Relaxed surfaces of CdSbAs (I212121)

Miller indices refer to the conventional cell with roughly a = 8.1 Å, b = 8.3 Å, c = 4.8 Å. A slab's termination, or an adsorbate's site, needn't be the most stable one. Unless it was free, the lattice is the bulk crystal's, which may come from another functional.

A (110) slab (12 As, 12 Cd and 12 Sb atoms), relaxed in r2SCAN+rVV10 with the first 14 atoms held:
36
Lattice="6.3433 0 0 2.5939 9.0043 0 0 0 31.7998" pbc="T T F"
Cd 6.685 3.481 12.997
Cd 4.81 7.983 12.997
Sb 2.446 2.339 14.619
Sb 6.915 6.841 14.619
As 0.767 0.319 14.845
As 5.236 4.822 14.845
Cd 4.827 1.312 15.9
Cd 2.953 5.815 15.9
As 2.049 3.495 16.955
As 6.518 7.997 16.955
Sb 5.776 3.726 17.181
Sb 3.901 8.228 17.181
Cd 1.979 1.522 18.803
Cd 6.448 6.024 18.803
Cd 0.887 1.099 7.996
Sb 7.069 4.462 8.737
As 3.689 6.62 8.944
Sb 5.487 8.529 8.878
As 5.343 2.475 9.013
Cd 2.955 3.353 10.095
Cd 7.989 7.69 10.267
As 2.341 0.918 11.107
As 6.787 5.458 11.171
Sb 6.034 1.253 11.3
Sb 4.157 5.676 11.374
Sb 4.048 0.35 20.493
Sb 2.128 4.961 20.495
As 6.922 2.808 20.669
As 4.968 7.289 20.711
Cd 4.552 3.777 21.041
Cd 2.704 8.338 21.959
As 3.607 1.762 22.772
As 1.889 5.943 22.905
Sb 5.599 5.904 22.959
Sb 0.976 1.845 23.072
Cd 5.951 8.446 23.781

A (110) slab (12 As, 12 Cd and 12 Sb atoms), relaxed in r2SCAN+rVV10:
36
Lattice="4.8769 0 0 0 11.7119 0 0 0 31.7998" pbc="T T F"
Cd 1.864 6.799 7.898
Sb 1.139 2.279 8.733
Sb 3.823 8.413 8.884
As 2.564 0.088 8.954
As 4.684 5.88 9.082
Cd 2.936 3.93 10.091
Cd 0.818 10.35 10.282
As 0.05 2.487 11.144
As 2.409 8.33 11.136
Sb 3.614 0.196 11.379
Sb 1.204 5.964 11.363
Cd 1.773 1.66 13.035
Cd 4.23 7.503 12.966
Sb 3.647 3.158 14.65
Sb 1.214 9.018 14.584
As 2.426 6.683 14.809
As 4.865 0.833 14.88
Cd 0.645 4.961 15.9
Cd 3.06 10.817 15.9
As 4.865 9.089 16.92
As 2.426 3.238 16.991
Sb 1.214 0.904 17.216
Sb 3.647 6.764 17.15
Cd 4.23 2.419 18.833
Cd 1.773 8.261 18.765
Sb 1.204 3.958 20.437
Sb 3.614 9.726 20.421
As 2.409 1.592 20.663
As 0.05 7.435 20.656
Cd 0.818 11.283 21.517
Cd 2.936 5.991 21.709
As 4.684 4.042 22.718
As 2.564 9.834 22.846
Sb 3.823 1.509 22.916
Sb 1.139 7.643 23.067
Cd 1.864 3.123 23.902

A (110) slab (6 As, 6 Cd and 6 Sb atoms), relaxed in r2SCAN+rVV10 with the first 6 atoms held:
18
Lattice="4.8769 0 0 2.4384 5.8559 0 0 0 30.1776" pbc="T T F"
Sb 1.219 2.399 12.997
As 2.438 0.072 13.223
Cd 3.083 4.202 14.278
As 4.877 2.476 15.333
Sb 3.658 0.15 15.559
Cd 1.794 1.654 17.181
Sb 3.713 1.748 7.263
As 2.552 5.346 7.281
Cd 5.64 3.64 8.289
As 2.454 1.857 9.572
Sb 3.659 5.344 9.67
Cd 4.225 0.89 11.318
Sb 3.596 3.306 18.755
As 4.91 1.046 19.153
Cd 5.44 5.202 19.823
As 2.322 3.457 21.112
Sb 1.279 1.038 21.498
Cd 4.585 3.321 22.48
